Relaxed structures: P4/nmm ThOTe(001) on P63/mmc MoSe2(0001)

5 cells of ThOTe(001) on 9 of MoSe2(0001), with [110] along [1-100]; the film is strained by +2.0% and −1.9% in the plane and +0.5% along its normal. The learned potential PET-MAD placed the film on the substrate, for up to three pairs of terminations. DFT then relaxed up to 6 Å on each side of the interface, with the rest of the substrate held and the rest of the film rigid, and the same atoms of each slab alone.

The interface (36 Mo, 30 O, 72 Se, 30 Te and 30 Th atoms), relaxed in r2SCAN+rVV10:
198
Lattice="0 5.733 0 -14.8948 -2.8665 0 0 0 61.44" pbc="T T F"
Se -13.235 -1.911 6.967
Se -14.89 0.955 6.967
Se -11.58 0.955 6.967
Se -8.27 0.955 6.967
Se -4.96 0.955 6.967
Se -1.65 0.955 6.967
Se -9.925 3.822 6.967
Se -6.615 3.822 6.967
Se -3.305 3.822 6.967
Mo -14.892 -0.956 8.622
Mo -11.582 -0.956 8.622
Mo -8.272 -0.956 8.622
Mo -13.237 1.91 8.622
Mo -9.927 1.91 8.622
Mo -6.617 1.91 8.622
Mo -3.307 1.91 8.622
Mo -4.962 4.777 8.622
Mo -1.652 4.777 8.622
Se -13.237 -1.913 10.271
Se -14.892 0.954 10.271
Se -11.582 0.954 10.271
Se -8.273 0.954 10.271
Se -4.963 0.954 10.271
Se -1.653 0.954 10.271
Se -9.928 3.821 10.271
Se -6.617 3.821 10.271
Se -3.308 3.82 10.271
Se -11.585 -0.955 13.555
Se -8.275 -0.956 13.555
Se -4.965 -0.956 13.555
Se -13.24 1.911 13.555
Se -9.93 1.911 13.555
Se -6.62 1.911 13.555
Se -3.31 1.911 13.555
Se 0 1.911 13.555
Se -1.655 4.777 13.555
Mo -13.24 -1.911 15.215
Mo -9.93 -1.911 15.215
Mo -11.585 0.955 15.215
Mo -8.275 0.955 15.215
Mo -4.965 0.955 15.215
Mo -1.655 0.955 15.215
Mo -6.62 3.822 15.215
Mo -3.31 3.822 15.215
Mo 0 3.822 15.215
Se -11.585 -0.955 16.874
Se -8.275 -0.956 16.874
Se -4.965 -0.956 16.874
Se -13.24 1.911 16.874
Se -9.93 1.911 16.874
Se -6.62 1.911 16.874
Se -3.31 1.911 16.874
Se 0 1.911 16.874
Se -1.655 4.777 16.874
Se -13.24 -1.911 20.118
Se -9.93 -1.911 20.118
Se -11.585 0.955 20.118
Se -8.275 0.955 20.118
Se -4.965 0.955 20.118
Se -1.655 0.955 20.118
Se -6.62 3.822 20.118
Se -3.31 3.822 20.118
Se 0 3.822 20.118
Mo -11.585 -0.955 21.778
Mo -8.275 -0.956 21.778
Mo -4.965 -0.956 21.778
Mo -13.24 1.911 21.778
Mo -9.93 1.911 21.778
Mo -6.62 1.911 21.778
Mo -3.31 1.911 21.778
Mo 0 1.911 21.778
Mo -1.655 4.777 21.778
Se -13.24 -1.911 23.437
Se -9.93 -1.911 23.437
Se -11.585 0.955 23.437
Se -8.275 0.955 23.437
Se -4.965 0.955 23.437
Se -1.655 0.955 23.437
Se -6.62 3.822 23.437
Se -3.31 3.822 23.437
Se 0 3.822 23.437
Se 0.001 1.904 26.65
Se -1.655 4.771 26.65
Se -11.586 -0.966 26.652
Se -8.275 -0.962 26.65
Se -13.237 1.902 26.651
Se -9.932 1.903 26.65
Se -6.618 1.903 26.65
Se -3.313 1.901 26.651
Se -4.963 4.767 26.652
Mo -13.242 -1.922 28.308
Mo -11.583 0.944 28.309
Mo -4.966 0.944 28.309
Mo -14.893 0.95 28.304
Mo -8.275 0.952 28.303
Mo -1.656 0.95 28.304
Mo -9.929 3.813 28.307
Mo -6.62 3.814 28.307
Mo -3.307 3.811 28.308
Se -11.587 -0.973 29.962
Se -8.274 -0.953 29.957
Se -13.236 1.897 29.964
Se -9.929 1.903 29.963
Se -6.621 1.904 29.963
Se -3.313 1.897 29.964
Se -0.003 1.91 29.96
Se -4.962 4.76 29.962
Se -1.652 4.777 29.96
Te -14.246 -2.395 33.513
Te -11.267 0.485 33.514
Te -5.309 0.484 33.514
Te -8.288 3.331 33.512
Te -2.33 3.339 33.513
Th -14.247 0.474 35.095
Th -8.289 0.474 35.096
Th -2.331 0.474 35.095
Th -11.268 3.341 35.094
Th -5.31 3.342 35.094
O -12.757 -0.959 36.358
O -9.777 -0.959 36.357
O -6.799 -0.96 36.357
O -12.757 1.908 36.361
O -9.777 1.907 36.362
O -6.799 1.907 36.362
O -3.82 1.908 36.361
O -0.841 1.907 36.359
O -3.82 4.774 36.358
O -0.84 4.773 36.359
Th -14.246 -2.393 37.631
Th -11.267 0.474 37.63
Th -5.309 0.474 37.63
Th -8.288 3.339 37.631
Th -2.331 3.34 37.63
Te -14.246 0.473 39.117
Te -8.288 0.473 39.117
Te -2.33 0.473 39.117
Te -11.267 3.34 39.117
Te -5.309 3.34 39.117
Te -14.245 -2.393 41.27
Te -11.266 0.474 41.27
Te -5.308 0.474 41.27
Te -8.287 3.34 41.27
Te -2.329 3.34 41.27
Th -14.244 0.472 42.768
Th -8.286 0.472 42.768
Th -2.328 0.472 42.768
Th -11.265 3.339 42.768
Th -5.307 3.339 42.768
O -12.756 -0.96 44.047
O -9.776 -0.958 44.047
O -6.798 -0.96 44.047
O -12.755 1.909 44.047
O -9.777 1.907 44.047
O -6.797 1.909 44.047
O -3.819 1.907 44.047
O -0.839 1.909 44.047
O -3.818 4.775 44.047
O -0.84 4.773 44.047
Th -14.245 -2.392 45.325
Th -11.266 0.474 45.325
Th -5.308 0.474 45.325
Th -8.287 3.341 45.325
Th -2.329 3.341 45.325
Te -14.246 0.473 46.824
Te -8.288 0.473 46.824
Te -2.33 0.473 46.824
Te -11.267 3.34 46.824
Te -5.309 3.34 46.824
Te -14.245 -2.393 48.977
Te -11.266 0.474 48.977
Te -5.308 0.474 48.977
Te -8.287 3.34 48.977
Te -2.329 3.34 48.977
Th -14.247 0.473 50.45
Th -8.289 0.473 50.45
Th -2.332 0.473 50.45
Th -11.268 3.34 50.45
Th -5.31 3.34 50.45
O -12.755 -0.958 51.716
O -9.775 -0.958 51.715
O -6.797 -0.958 51.716
O -12.754 1.908 51.715
O -9.775 1.908 51.716
O -6.796 1.908 51.715
O -3.818 1.908 51.716
O -0.838 1.908 51.715
O -3.817 4.775 51.715
O -0.839 4.775 51.716
Th -14.246 -2.393 52.954
Th -11.267 0.474 52.954
Th -5.309 0.474 52.954
Th -8.288 3.34 52.954
Th -2.33 3.34 52.954
Te -14.245 0.473 54.51
Te -8.287 0.473 54.51
Te -2.329 0.473 54.51
Te -11.266 3.34 54.51
Te -5.308 3.34 54.51

The strained slab of P4/nmm ThOTe(001) alone (30 O, 30 Te and 30 Th atoms), relaxed in r2SCAN+rVV10:
90
Lattice="0 5.733 0 -14.8948 -2.8665 0 0 0 34.56" pbc="T T F"
Te -14.245 -2.4 6.744
Te -11.266 0.466 6.744
Te -5.308 0.466 6.744
Te -8.287 3.333 6.744
Te -2.329 3.333 6.744
Th -14.245 0.467 8.334
Th -8.287 0.466 8.334
Th -2.329 0.467 8.334
Th -11.266 3.333 8.334
Th -5.309 3.333 8.334
O -12.755 -0.967 9.595
O -9.776 -0.967 9.595
O -6.797 -0.967 9.595
O -12.755 1.899 9.595
O -9.775 1.899 9.595
O -6.797 1.899 9.595
O -3.818 1.899 9.595
O -0.839 1.899 9.595
O -3.818 4.766 9.595
O -0.839 4.766 9.595
Th -14.245 -2.401 10.869
Th -11.266 0.466 10.869
Th -5.308 0.466 10.869
Th -8.287 3.332 10.869
Th -2.329 3.332 10.869
Te -14.244 0.466 12.352
Te -8.287 0.466 12.352
Te -2.329 0.466 12.352
Te -11.266 3.332 12.352
Te -5.308 3.332 12.352
Te -14.243 -2.4 14.505
Te -11.264 0.466 14.505
Te -5.306 0.466 14.505
Te -8.285 3.333 14.505
Te -2.327 3.333 14.505
Th -14.242 0.465 16.003
Th -8.284 0.465 16.003
Th -2.326 0.465 16.003
Th -11.263 3.331 16.003
Th -5.305 3.331 16.003
O -12.754 -0.967 17.282
O -9.774 -0.965 17.282
O -6.796 -0.967 17.282
O -12.753 1.901 17.282
O -9.775 1.899 17.282
O -6.795 1.901 17.282
O -3.817 1.899 17.282
O -0.837 1.901 17.282
O -3.816 4.768 17.282
O -0.838 4.766 17.282
Th -14.243 -2.4 18.56
Th -11.264 0.467 18.56
Th -5.306 0.467 18.56
Th -8.285 3.333 18.56
Th -2.327 3.333 18.56
Te -14.244 0.466 20.059
Te -8.287 0.466 20.059
Te -2.329 0.466 20.059
Te -11.266 3.332 20.059
Te -5.308 3.332 20.059
Te -14.243 -2.4 22.212
Te -11.264 0.466 22.212
Te -5.306 0.466 22.212
Te -8.285 3.333 22.212
Te -2.327 3.333 22.212
Th -14.245 0.466 23.685
Th -8.287 0.466 23.685
Th -2.33 0.466 23.685
Th -11.267 3.332 23.685
Th -5.309 3.332 23.685
O -9.773 -0.966 24.95
O -12.752 1.9 24.95
O -6.794 1.9 24.95
O -0.836 1.9 24.95
O -3.815 4.767 24.95
O -12.753 -0.966 24.951
O -6.795 -0.966 24.951
O -9.774 1.901 24.951
O -3.816 1.901 24.951
O -0.837 4.767 24.951
Th -14.244 -2.4 26.189
Th -11.265 0.466 26.189
Th -5.307 0.466 26.189
Th -8.286 3.333 26.189
Th -2.328 3.333 26.189
Te -14.243 0.466 27.745
Te -8.285 0.466 27.745
Te -2.327 0.466 27.745
Te -11.264 3.332 27.745
Te -5.306 3.332 27.745
